Relaxed structures: amorphous SiO2/HfO2 with an oxide layer of 50% Ca and 50% Mo

Each slab has the added oxide between SiO2 below and HfO2 above. Learned potentials melted, quenched and relaxed it. DFT then relaxed only its middle, for up to 12 steps.

A slab (Ca4Hf24Mo4O112Si24), relaxed in r2SCAN:
168
Lattice="10.5 0 0 0 10.5 0 0 0 30" pbc="T T F"
O 2.996 5.014 5.285
O 5.246 6.572 5.626
O 5.366 3.873 5.686
Si 4.455 5.193 5.988
O 0.257 4.085 6.25
O 7.318 8.254 6.221
O 7.016 1.911 6.425
Si 1.819 4.564 6.353
O 10.146 8.079 6.575
Si 5.887 7.631 6.711
O 3.101 0.407 6.807
Si 5.922 2.995 6.946
O 2.465 3.141 6.874
O 1.563 6.036 7.016
O 4.772 8.794 6.964
Si 8.675 8.676 7.059
O 8.685 10.321 7.107
O 2.119 8.527 7.393
Si 8.118 1.306 7.459
Si 0.922 7.451 7.455
Si 3.418 9.474 7.54
Si 3.167 1.871 7.555
O 9.255 2.443 7.57
O 4.248 5.209 7.646
O 4.739 2.2 7.703
Si 10.026 3.853 7.703
O 6.521 4.073 8.037
O 9.201 5.213 8.104
O 6.17 6.789 8.084
O 8.483 7.932 8.484
Si 5.619 5.339 8.557
O 7.323 1.287 8.874
O 0.644 3.569 8.857
O 0.328 7.123 8.949
O 2.486 1.594 9.01
Si 9.276 6.598 9.003
O 3.622 9.763 9.142
Si 2.784 0.341 10.019
O 5.415 5.278 10.123
Si 0.837 3.72 10.431
Si 7.547 1.261 10.488
O 8.628 6.38 10.459
O 1.547 9.885 10.515
O 1.931 4.914 10.611
O 8.935 1.921 11.027
O 7.67 10.245 11.044
O 6.337 2.046 11.234
O 1.27 2.344 11.196
O 10.018 4.155 11.245
O 3.433 1.031 11.346
Si 5.358 5.554 11.704
O 0.61 7.636 11.859
Si 0.971 9.213 11.851
O 3.856 6.106 12.029
Si 8.194 6.734 11.975
Si 2.566 5.125 12.076
Si 2.501 2.062 12.235
Si 9.289 3.032 12.191
O 6.618 6.428 12.165
O 10.149 10.064 12.218
O 8.314 8.253 12.447
Si 8.511 9.84 12.383
O 3.034 3.617 12.5
O 5.426 4.19 12.53
Si 6.398 2.899 12.627
O 7.86 3.587 12.716
O 9.284 6.007 12.968
O 1.978 9.421 13.119
O 1.442 5.563 13.17
Si 0.259 6.697 13.165
O 10.101 2.651 13.518
O 8.229 0.115 13.732
O 2.331 1.552 13.721
O 5.859 2.173 13.93
O 4.833 9.822 13.963
Ca 0.262 0.614 14.334
Mo 3.334 9.084 14.404
O 3.603 7.425 14.504
Ca 3.964 3.233 14.571
O 0.23 7.442 14.571
Ca 6.529 0.438 15.055
Ca 10.287 3.905 15.387
O 4.723 4.989 15.84
O 2.801 9.633 16.022
O 2.029 3.905 16.114
O 0.044 9.701 16.115
Hf 10.028 7.788 16.43
O 1.269 1.495 16.459
O 4.103 2.332 16.647
O 5.62 9.132 16.587
O 9.887 5.711 16.688
O 8.53 3.241 16.992
O 8.216 8.42 16.975
O 7.585 0.485 17.203
Mo 2.49 2.608 17.244
O 7.068 5.713 17.157
Mo 5.367 5.327 17.389
Hf 1.438 10.07 17.539
Mo 6.806 9.32 17.785
O 0.887 8.033 17.9
Hf 8.785 4.984 18.134
O 4.485 6.68 18.136
O 2.94 0.764 18.364
Hf 8.716 1.768 18.379
O 0.034 0.764 18.524
O 5.324 3.963 18.577
O 2.202 3.42 18.876
O 9.926 3.549 19.002
O 6.628 7.839 19.013
O 9.345 6.847 19.056
O 5.825 10.33 19.088
O 8.512 0.019 19.702
O 7.335 2.32 19.789
O 1.653 9.491 19.839
O 2.49 6.671 19.857
Hf 0.681 7.357 19.866
O 7.475 5.26 20.061
Hf 4.275 7.144 20.157
Hf 3.338 0.377 20.271
Hf 0.027 0.153 20.424
Hf 0.809 3.457 20.421
Hf 6.134 3.769 20.44
Hf 7.948 7.329 20.471
Hf 6.82 0.261 20.739
O 1.787 1.525 20.746
O 4.953 1.742 20.921
O 0.244 5.405 20.867
O 4.897 5.402 20.938
O 9.904 8.648 20.924
O 4.269 9.029 20.869
O 9.902 2.002 20.992
O 7.008 8.887 21.269
O 3.253 0.147 22.566
O 8.504 0.147 22.555
O 3.254 3.625 22.564
O 8.505 3.624 22.556
O 3.266 7.135 22.561
O 8.517 7.135 22.551
O 5.793 7.135 22.749
O 0.534 0.137 22.762
O 5.782 0.137 22.761
O 0.534 3.631 22.762
O 5.783 3.631 22.761
O 0.545 7.134 22.752
Hf 9.917 1.883 23.045
Hf 4.678 5.383 23.043
Hf 9.93 5.382 23.038
Hf 4.677 8.885 23.045
Hf 9.93 8.884 23.037
Hf 4.666 1.884 23.052
Hf 7.261 0.136 24.144
Hf 7.261 3.63 24.144
Hf 2.015 7.133 24.145
Hf 7.267 7.133 24.137
Hf 2.008 0.135 24.152
Hf 2.009 3.63 24.151
O 3.304 1.886 24.533
O 8.554 1.885 24.524
O 3.312 5.383 24.515
O 8.562 5.382 24.507
O 3.311 8.886 24.517
O 8.562 8.887 24.506
O 0.86 1.883 24.575
O 6.112 1.885 24.573
O 0.871 5.387 24.569
O 6.122 5.388 24.565
O 0.87 8.88 24.568
O 6.123 8.882 24.567

A slab (Ca4Hf24Mo4O112Si24), relaxed in r2SCAN:
168
Lattice="10.5 0 0 0 10.5 0 0 0 30" pbc="T T F"
O 10.183 8.895 5.299
O 0.717 1.18 5.522
O 10.373 3.712 5.648
O 9.416 6.224 5.57
O 7.665 4.291 5.92
O 4.187 0.811 6.017
Si 0.645 10.102 5.994
O 5.076 3.48 6.062
Si 9.2 7.764 6.065
O 7.568 8.087 6.119
O 2.51 2.918 6.199
Si 9.216 4.729 6.224
O 2.205 9.547 6.15
Si 0.905 2.618 6.325
O 4.89 8.663 6.472
Si 3.995 2.358 6.591
O 5.842 6.102 6.629
Si 6.223 4.49 6.668
Si 3.746 9.859 6.691
Si 6.169 7.696 6.928
O 10.27 10.38 7.328
O 9.73 7.758 7.6
O 0.59 2.769 7.945
O 9.373 4.705 7.854
O 4.166 2.169 8.211
O 6.368 3.982 8.196
Si 9.988 9.17 8.341
O 3.679 10.112 8.311
O 6.127 0.39 8.493
O 6.428 7.874 8.551
Si 10.389 3.931 8.867
Si 4.596 0.791 8.974
O 0.977 9.071 8.961
O 8.571 9.499 9.018
O 1.021 4.917 9.392
O 5.286 6.025 9.496
Si 6.139 4.697 9.642
Si 7.11 10.056 9.564
O 3.737 8.066 9.712
Si 5.383 7.664 9.934
Si 2.17 8.439 9.944
O 9.67 3.363 10.208
O 7.598 4.874 10.319
O 6.102 9.154 10.447
O 4.331 0.998 10.531
O 1.538 7.073 10.522
O 7.718 0.579 10.725
Si 1.692 5.497 10.719
O 5.425 3.772 10.812
O 3.133 4.826 10.792
Si 8.559 3.974 11.233
O 2.018 9.507 11.19
O 5.54 7.2 11.585
Si 4.206 4.19 11.791
Si 4.434 1.306 12.103
O 8.009 2.737 12.104
Si 7.473 1.232 12.176
O 1.054 5.122 12.165
O 9.023 4.988 12.392
O 3.775 2.761 12.48
Ca 9.877 9.342 12.471
O 5.94 1.288 12.647
Si 2.708 9.342 12.65
O 3.273 7.833 12.79
O 3.703 0.089 12.875
Si 10.293 5.788 12.929
Si 4.654 6.949 12.855
O 10.2 7.338 12.873
O 4.412 5.32 12.99
O 8.27 0.321 13.286
O 1.402 9.613 13.604
O 5.3 7.499 14.281
O 10.427 5.292 14.55
O 8.395 8.525 14.627
O 6.109 9.919 15.088
O 10.183 0.074 15.215
O 6.789 4.181 15.188
O 3.37 9.255 15.21
Mo 7.972 10.078 15.192
Si 4.916 8.787 15.296
O 2.035 1.513 15.402
Mo 1.424 10.404 15.367
O 7.823 1.644 15.641
O 5.101 2.114 16.248
Ca 6.415 6.246 16.245
O 0.462 7.4 16.194
Mo 6.688 2.842 16.276
Ca 3.209 3.333 16.335
Mo 10.424 5.777 16.285
O 5.074 8.086 16.734
O 8.713 5.514 16.814
O 1.348 4.842 16.901
O 4.746 4.912 16.935
Ca 2.835 7.614 16.938
O 8.237 9.864 16.914
O 1.552 9.742 17.013
O 7.16 3.404 17.984
O 3.056 3.54 18.659
O 10.27 6.079 18.718
O 6.618 0.75 18.794
O 3.213 0.765 18.809
O 10.18 0.787 18.836
O 10.19 3.577 18.772
O 6.647 5.907 18.778
O 3.054 6.129 18.787
O 3.192 8.784 18.811
O 6.672 8.757 18.841
O 10.168 8.802 18.807
Hf 4.744 4.879 18.894
Hf 8.507 4.787 18.965
Hf 8.433 9.929 19.071
Hf 1.379 10.002 19.126
Hf 1.386 4.705 19.157
Hf 4.953 9.923 19.162
O 5.072 3.238 20.11
Hf 3.194 2.123 20.244
Hf 6.696 2.042 20.302
Hf 10.147 2.149 20.279
Hf 6.677 7.346 20.296
Hf 10.176 7.417 20.302
O 8.299 3.282 20.369
Hf 3.163 7.425 20.375
O 1.437 3.245 20.567
O 1.418 8.538 20.585
O 4.93 8.534 20.623
O 8.42 8.494 20.574
O 8.416 0.731 20.747
O 4.863 6.011 20.714
O 8.468 5.97 20.679
O 4.921 0.734 20.776
O 1.445 0.762 20.754
O 1.409 5.986 20.777
O 3.17 1.885 22.426
O 6.67 1.882 22.426
O 10.176 1.887 22.428
O 3.169 7.134 22.424
O 6.673 7.131 22.422
O 10.181 7.136 22.425
O 3.167 4.607 22.623
O 6.669 4.604 22.619
O 10.17 4.607 22.619
O 3.171 9.857 22.626
O 6.67 9.854 22.62
O 10.172 9.857 22.625
Hf 1.421 0.472 22.912
Hf 4.92 0.47 22.911
Hf 8.42 0.469 22.911
Hf 1.419 5.724 22.908
Hf 4.917 5.719 22.905
Hf 8.419 5.719 22.907
Hf 3.166 3.134 24.011
Hf 6.667 3.133 24.011
Hf 10.17 3.136 24.012
Hf 3.171 8.383 24.011
Hf 6.67 8.38 24.009
Hf 10.173 8.385 24.013
O 1.42 1.842 24.384
O 4.918 1.837 24.384
O 8.416 1.838 24.383
O 1.416 4.284 24.438
O 4.918 4.279 24.432
O 8.418 4.28 24.434
O 1.42 7.09 24.385
O 4.921 7.085 24.378
O 8.421 7.088 24.378
O 1.422 9.533 24.441
O 4.922 9.527 24.436
O 8.418 9.529 24.437

A slab (Ca4Hf24Mo4O112Si24), relaxed in r2SCAN:
168
Lattice="10.5 0 0 0 10.5 0 0 0 30" pbc="T T F"
O 1.71 0.561 5.336
O 2.025 3.406 5.464
O 2.77 6.049 5.726
O 9.518 6.581 5.716
O 8.828 3.955 5.775
O 4.935 7.755 5.839
O 2.35 8.626 5.844
O 10.242 9.147 5.81
Si 1.447 2 6.057
O 10.325 1.927 6.18
Si 1.227 9.735 6.179
O 7.623 1.511 6.285
Si 3.375 7.465 6.295
Si 2.111 4.739 6.44
O 7.717 8.217 6.391
Si 9.323 7.994 6.498
Si 8.882 2.516 6.552
Si 9.522 5.212 6.559
Si 6.15 8.318 6.811
O 0.576 4.932 6.938
O 5.924 9.937 6.903
Si 6.875 0.625 7.451
O 2.175 1.933 7.514
O 3.033 4.495 7.735
O 1.116 10.161 7.769
O 8.635 5.38 7.926
O 3.365 7.484 7.92
O 9.944 7.774 8.004
O 8.842 2.826 8.15
O 5.944 7.46 8.191
O 8.086 10.448 8.296
O 5.98 1.523 8.443
Si 1.67 0.915 8.667
Si 8.258 4.146 8.901
Si 4.543 7.228 9.009
O 6.67 3.954 9.125
Si 3.47 4.352 9.246
O 0.741 2.034 9.539
Si 5.851 2.671 9.557
O 4.301 3.018 9.578
O 4.345 5.674 9.603
Si 10.324 7.834 9.575
O 2.649 0.371 9.862
Si 8.299 10.118 9.924
O 1.385 7.919 10.096
O 9.602 9.178 10.096
O 2.233 4.174 10.226
O 9.83 6.439 10.241
O 4.503 8.063 10.332
O 8.575 4.249 10.463
O 6.978 9.543 10.53
Ca 4.98 10.196 10.485
O 8.665 1.01 10.779
Si 1.164 3.067 10.788
O 6.224 1.958 10.964
Si 2.298 0.459 11.538
O 0.309 4.196 11.589
Si 10.217 5.744 11.677
Si 1.633 8.071 11.739
Si 7.608 1.635 11.817
O 1.707 1.949 11.845
O 1.327 9.705 11.918
Si 7.835 4.501 11.952
O 6.335 4.975 12.049
Ca 4.579 6.288 11.951
O 3.703 0.254 12.268
O 0.653 6.894 12.364
O 3.016 7.806 12.503
O 8.05 2.984 12.58
O 8.894 5.557 12.601
O 7.17 0.634 13.041
Ca 3.433 9.388 14.016
O 3.525 5.219 14.216
O 5.546 2.725 14.465
O 1.304 9.495 14.606
Mo 6.379 1.141 14.655
O 1.155 3.586 14.682
O 5.236 10.397 15.046
Hf 5.095 4.493 15.349
Mo 2.086 4.792 15.42
O 6.256 6.064 15.463
O 1.204 6.355 15.603
O 7.505 1.326 15.905
Mo 0.437 9.532 16.11
O 10.102 0.545 16.227
O 9.853 8.111 16.307
O 3.483 4.173 16.475
O 8.945 4.84 16.698
O 5.957 4.171 17.243
Hf 7.217 5.799 17.188
Hf 10.275 6.231 17.175
Ca 9.812 2.619 17.273
O 1.112 4.464 17.273
O 1.734 9.456 17.339
O 5.681 9.664 17.794
O 8.575 6.868 18.388
O 5.974 6.507 18.605
O 0.653 1.155 18.928
O 0.76 6.427 18.895
O 8.271 2.528 19.037
O 3.545 3.314 19.016
O 3.682 0.518 19.12
Hf 5.195 4.525 19.142
O 3.509 5.8 19.06
O 3.592 8.624 19.192
Hf 1.879 4.559 19.252
O 10.271 9.146 19.384
Mo 5.149 9.672 19.383
Hf 1.794 9.921 19.361
O 10.326 3.858 19.462
O 7.383 4.747 19.463
O 7.443 10.214 19.488
Si 8.765 4.026 20.013
Si 8.842 9.594 20.043
Hf 7.196 6.714 20.27
O 5.609 2.868 20.382
Hf 7.269 1.642 20.523
Hf 3.679 1.955 20.539
O 5.64 8.25 20.498
Hf 0.235 2.034 20.64
Hf 3.584 7.081 20.571
Hf 0.112 7.236 20.586
O 1.924 3.101 20.809
O 8.62 8.191 20.845
O 1.799 8.32 20.76
O 5.421 0.44 20.928
O 9.043 5.579 20.934
O 9.151 0.389 21.031
O 5.36 5.69 20.994
O 1.885 5.78 21.042
O 1.92 0.557 21.073
O 8.798 2.99 21.3
O 0.171 1.59 22.683
O 3.677 1.586 22.689
O 7.177 1.594 22.694
O 0.176 6.836 22.679
O 3.686 6.835 22.684
O 7.192 6.842 22.688
O 0.181 4.308 22.881
O 3.682 4.308 22.885
O 7.181 4.314 22.891
O 0.179 9.563 22.873
O 3.684 9.559 22.876
O 7.182 9.563 22.883
Hf 1.93 0.175 23.162
Hf 5.432 0.178 23.174
Hf 8.93 0.182 23.168
Hf 1.931 5.421 23.166
Hf 5.432 5.426 23.173
Hf 8.934 5.429 23.17
Hf 0.177 2.838 24.272
Hf 3.678 2.837 24.276
Hf 7.179 2.844 24.281
Hf 0.182 8.09 24.263
Hf 3.683 8.089 24.267
Hf 7.187 8.091 24.273
O 1.922 1.541 24.637
O 8.93 1.548 24.646
O 1.931 6.793 24.632
O 5.437 6.794 24.643
O 8.942 6.798 24.645
O 5.425 1.544 24.65
O 1.929 3.984 24.7
O 5.426 3.987 24.705
O 8.931 3.992 24.701
O 1.933 9.235 24.687
O 5.432 9.235 24.697
O 8.935 9.241 24.695

A slab (Ca4Hf24Mo4O112Si24), relaxed in r2SCAN:
168
Lattice="10.5 0 0 0 10.5 0 0 0 30" pbc="T T F"
O 8.546 9.016 5.262
O 9.991 1.163 5.459
O 8.214 6.169 5.492
O 1.482 3.083 5.888
O 9.409 3.753 5.905
Si 7.879 7.685 6.026
Si 9.007 10.452 6.014
O 6.736 4.058 6.088
O 7.59 0.715 6.231
Si 10.462 2.546 6.248
O 2.165 5.665 6.171
O 6.249 7.796 6.181
Si 8.198 4.75 6.335
O 4.088 3.887 6.508
O 3.49 7.952 6.475
Si 2.477 4.132 6.656
O 5.176 10.099 6.697
Si 4.969 8.501 6.919
Si 5.566 3.624 7.136
Si 2.273 7.023 7.069
O 0.841 7.789 7.118
Si 6.334 0.602 7.249
O 9.816 9.944 7.339
O 5.664 2.043 7.449
O 8.616 7.689 7.463
O 10.492 2.224 7.831
Si 10.016 8.405 7.84
O 8.33 4.993 7.952
O 2.137 4.033 8.241
O 5.89 4.426 8.535
O 4.992 8.235 8.508
O 6.987 0.029 8.614
O 2.608 6.528 8.594
Si 7.31 4.896 9.216
Si 0.027 1.553 9.317
Si 3.634 7.661 9.375
O 10.421 8.444 9.383
O 1.036 0.312 9.523
Si 1.549 4.179 9.725
O 7.094 6.424 9.72
O 2.583 8.825 9.8
O 9.076 0.995 9.86
Si 7.643 0.175 10.077
O 0.77 2.787 10.146
O 0.44 5.327 10.089
Si 1.067 9.322 10.146
O 8.055 3.927 10.324
O 2.889 4.452 10.594
O 7.683 9.099 10.574
O 4.247 7.066 10.723
Si 7.597 7.488 10.856
O 6.718 1.091 11.02
O 9.099 7.037 11.198
Si 10.248 5.941 11.436
O 4.875 3.022 11.593
O 0.615 9.179 11.688
Si 8.646 3.499 11.84
Si 3.698 4.06 11.922
O 6.536 7.15 12.057
O 1.812 0.944 12.178
Si 6.078 2.036 12.216
Si 4.934 6.924 12.163
O 9.801 2.358 12.28
O 9.514 4.79 12.313
O 0.92 6.655 12.294
O 7.312 3.075 12.62
O 4.438 5.394 12.652
O 2.458 3.532 12.892
Si 0.701 8.145 12.949
Mo 1.085 2.222 12.967
O 4.493 8.007 13.272
O 5.491 1.233 13.411
O 1.996 8.604 13.767
O 9.982 8.056 13.988
Si 3.44 8.458 14.44
O 1.016 1.7 14.607
Ca 4.743 5.081 15.104
O 8.38 5.953 15.118
O 3.4 7.064 15.335
O 3.631 9.767 15.32
Ca 4.812 1.325 15.417
O 6.649 3.786 15.471
O 3.594 3.313 15.556
Hf 9.465 7.467 15.847
O 6.999 0.568 15.95
O 9.733 9.976 16.081
Mo 7.975 4.565 16.312
O 1.066 7.979 16.415
Ca 1.654 10.35 16.475
O 9.239 3.442 16.612
O 1.823 5.246 16.6
O 7.745 8.331 16.648
Mo 8.118 10.086 16.806
Mo 2.364 6.896 17
O 9.727 6.128 17.311
Hf 3.025 3.632 17.375
O 4.273 5.251 17.404
O 3.783 1.707 17.635
O 7.143 5.164 17.749
O 3.575 8.024 17.769
O 8.308 0.184 18.448
O 1.145 0.157 18.652
O 1.263 3.49 18.712
O 1.54 6.646 18.757
Ca 10.012 1.796 18.943
Hf 10.344 5.239 18.972
O 6.24 3.17 19.06
Hf 5.431 5.19 19.095
O 6.368 7.102 19.065
O 5.69 10.337 19.111
Hf 4.812 1.709 19.361
Hf 4.879 8.441 19.407
O 3.811 3.734 19.518
O 9.102 3.779 19.567
O 4.054 6.516 20.067
O 9.338 6.307 20.21
O 3.208 8.951 20.343
O 3.225 1.411 20.516
Hf 1.752 10.392 20.486
Hf 7.358 10.412 20.544
Hf 2.117 3.236 20.59
Hf 7.535 3.215 20.635
Hf 2.184 7.092 20.641
O 8.537 8.883 20.57
O 8.544 1.484 20.683
Hf 7.663 7.142 20.659
O 1.222 5.137 20.935
O 0.786 1.729 21.029
O 6.476 5.124 20.959
O 6.031 1.651 21.117
O 0.869 8.617 21.103
O 6.01 8.669 21.13
O 2.055 3.412 22.725
O 7.306 3.413 22.732
O 2.058 6.91 22.723
O 7.308 6.909 22.73
O 2.057 10.408 22.723
O 7.309 10.41 22.732
O 4.78 3.416 22.923
O 10.027 3.414 22.92
O 4.782 6.916 22.924
O 10.03 6.914 22.922
O 4.781 10.417 22.922
O 10.029 10.415 22.922
Hf 0.643 1.666 23.207
Hf 5.895 1.666 23.214
Hf 0.644 5.164 23.208
Hf 5.896 5.165 23.216
Hf 0.645 8.664 23.208
Hf 5.897 8.666 23.215
Hf 3.308 3.414 24.309
Hf 8.561 3.414 24.314
Hf 3.308 6.914 24.309
Hf 8.561 6.914 24.314
Hf 3.308 10.414 24.308
Hf 8.561 10.414 24.315
O 2.013 1.663 24.678
O 4.455 1.665 24.736
O 7.265 1.666 24.687
O 9.707 1.665 24.736
O 2.015 5.166 24.679
O 4.455 5.164 24.737
O 7.266 5.166 24.69
O 9.708 5.163 24.734
O 2.015 8.662 24.681
O 4.455 8.667 24.736
O 7.267 8.662 24.689
O 9.707 8.665 24.735

A slab (Ca4Hf24Mo4O112Si24), relaxed in r2SCAN:
168
Lattice="10.5 0 0 0 10.5 0 0 0 30" pbc="T T F"
O 1.194 2.421 5.371
O 9.444 0.815 5.73
O 3.773 2.955 5.796
O 1.853 4.984 5.753
O 1.628 7.661 5.848
O 5.391 8.342 6.005
O 7.312 9.922 6.029
O 5.031 0.62 6.145
Si 2.246 3.444 6.088
O 3.962 6.274 6.075
O 1.341 10.381 6.149
Si 0.433 1.247 6.192
O 9.752 8.802 6.319
Si 2.404 6.354 6.443
O 6.418 5.698 6.576
Si 0.856 8.887 6.587
Si 5.823 9.786 6.618
Si 8.786 10.09 6.582
Si 4.861 2.137 6.703
O 6.269 3.005 6.715
Si 5.295 6.881 6.718
Si 6.443 4.4 7.568
O 0.125 1.775 7.696
O 2.088 3.343 7.687
O 2.34 6.485 8.072
O 1.108 8.76 8.184
O 5.719 9.681 8.247
O 8.699 10.322 8.197
O 4.353 1.982 8.254
O 5.27 7.155 8.32
O 5.158 4.375 8.563
O 7.704 4.504 8.599
Si 0.986 2.712 8.676
Si 1.553 7.498 9.086
Si 5.941 8.342 9.176
O 0.121 3.906 9.323
Si 5.031 3.008 9.436
O 0.163 6.637 9.481
O 7.607 8.365 9.59
Si 8.552 9.772 9.681
O 1.225 1.595 9.905
O 6.601 2.804 10.027
Si 7.481 4.253 10.18
O 10.105 9.719 10.193
Si 10.484 5.191 10.261
O 2.288 7.959 10.406
O 5.239 8.423 10.594
O 7.808 0.177 10.814
O 4.239 3.542 10.768
O 8.866 4.954 10.76
Si 0.557 0.437 10.861
O 6.435 5.115 11.101
O 1.027 5.1 11.405
O 4.189 6.232 11.508
Si 4.889 4.803 11.627
O 1.718 10.155 11.661
Ca 8.027 7.315 11.918
Si 2.011 8.552 11.919
O 10.004 1.043 11.964
Si 4.761 7.697 11.992
Si 8.537 0.375 12.292
O 3.499 8.492 12.598
O 0.872 7.864 12.799
O 6.048 7.65 12.955
O 8.559 9.444 13.047
O 7.782 1.474 13.21
O 4.933 4.476 13.196
Ca 0.735 5.38 13.422
O 8.845 5.85 13.488
O 3.484 2.506 14.14
O 0.137 3.231 14.148
Si 4.721 3.551 14.48
Ca 0.053 9.281 14.467
O 5.985 2.595 14.628
O 4.804 10.365 14.564
Si 7.389 1.846 14.744
O 2.492 5.907 14.702
Ca 6.683 9.023 14.812
O 2.08 10.483 14.873
Mo 3.52 0.888 15.095
Mo 8.669 5.997 15.245
O 8.805 7.735 15.441
O 10.16 0.859 15.512
O 8.373 2.796 15.634
O 7.298 0.548 15.717
Mo 10.408 2.583 15.75
O 7.088 5.374 15.812
O 4.473 4.322 15.89
O 10.048 5.149 15.89
O 1.15 7.926 15.877
Mo 2.281 6.676 16.239
O 1.582 2.707 16.359
O 3.938 7.284 16.528
O 3.834 1.501 16.745
O 6.41 7.898 16.827
Hf 5.597 6.073 17.009
O 1.923 5.071 17.177
Hf 7.961 1.401 17.544
Hf 3.274 3.429 17.49
O 9.627 2.508 17.886
O 6.513 2.634 17.928
O 4.282 5.269 18.274
O 8.179 9.943 18.283
O 1.471 7.157 18.352
O 5.259 9.917 18.57
Hf 6.672 8.599 18.7
O 0.44 9.65 18.706
O 1.655 3.264 18.896
O 9.587 5.915 18.861
O 6.527 6.398 18.91
Hf 1.04 5.3 19.061
O 4.188 2.849 19.203
Si 1.284 8.434 19.346
O 7.985 1.467 19.744
Hf 6.237 2.77 19.872
O 2.797 8.562 19.86
Hf 9.552 2.764 19.963
Hf 9.418 9.844 19.999
Hf 4.391 6.169 20.129
O 7.912 4.069 20.18
Hf 8.277 6.103 20.198
O 8.11 8.184 20.178
Hf 4.136 10.021 20.182
O 2.622 5.258 20.321
O 2.696 0.895 20.407
Hf 2.719 2.777 20.534
O 0.253 8.144 20.611
O 5.291 8.079 20.552
O 5.477 1.088 20.732
O 10.431 1.087 20.659
O 0.13 4.37 20.689
O 5.423 4.588 20.717
O 4.101 2.811 22.284
O 9.351 2.812 22.282
O 4.1 6.314 22.283
O 9.35 6.314 22.281
O 4.1 9.811 22.282
O 9.35 9.814 22.281
O 1.379 2.805 22.479
O 6.629 2.806 22.479
O 1.379 6.304 22.478
O 6.629 6.304 22.48
O 1.379 9.805 22.478
O 6.628 9.805 22.478
Hf 0.265 1.055 22.767
Hf 5.515 1.054 22.766
Hf 0.266 4.555 22.767
Hf 5.516 4.556 22.768
Hf 0.266 8.055 22.765
Hf 5.516 8.055 22.767
Hf 2.852 2.804 23.868
Hf 8.102 2.805 23.868
Hf 2.851 6.304 23.868
Hf 8.102 6.305 23.866
Hf 2.852 9.803 23.866
Hf 8.102 9.805 23.867
O 4.147 1.057 24.239
O 9.397 1.06 24.24
O 4.146 4.559 24.239
O 9.397 4.56 24.237
O 4.147 8.059 24.24
O 9.398 8.06 24.237
O 1.707 1.054 24.293
O 6.957 1.055 24.291
O 1.706 4.554 24.293
O 6.957 4.555 24.295
O 1.706 8.053 24.291
O 6.957 8.055 24.292
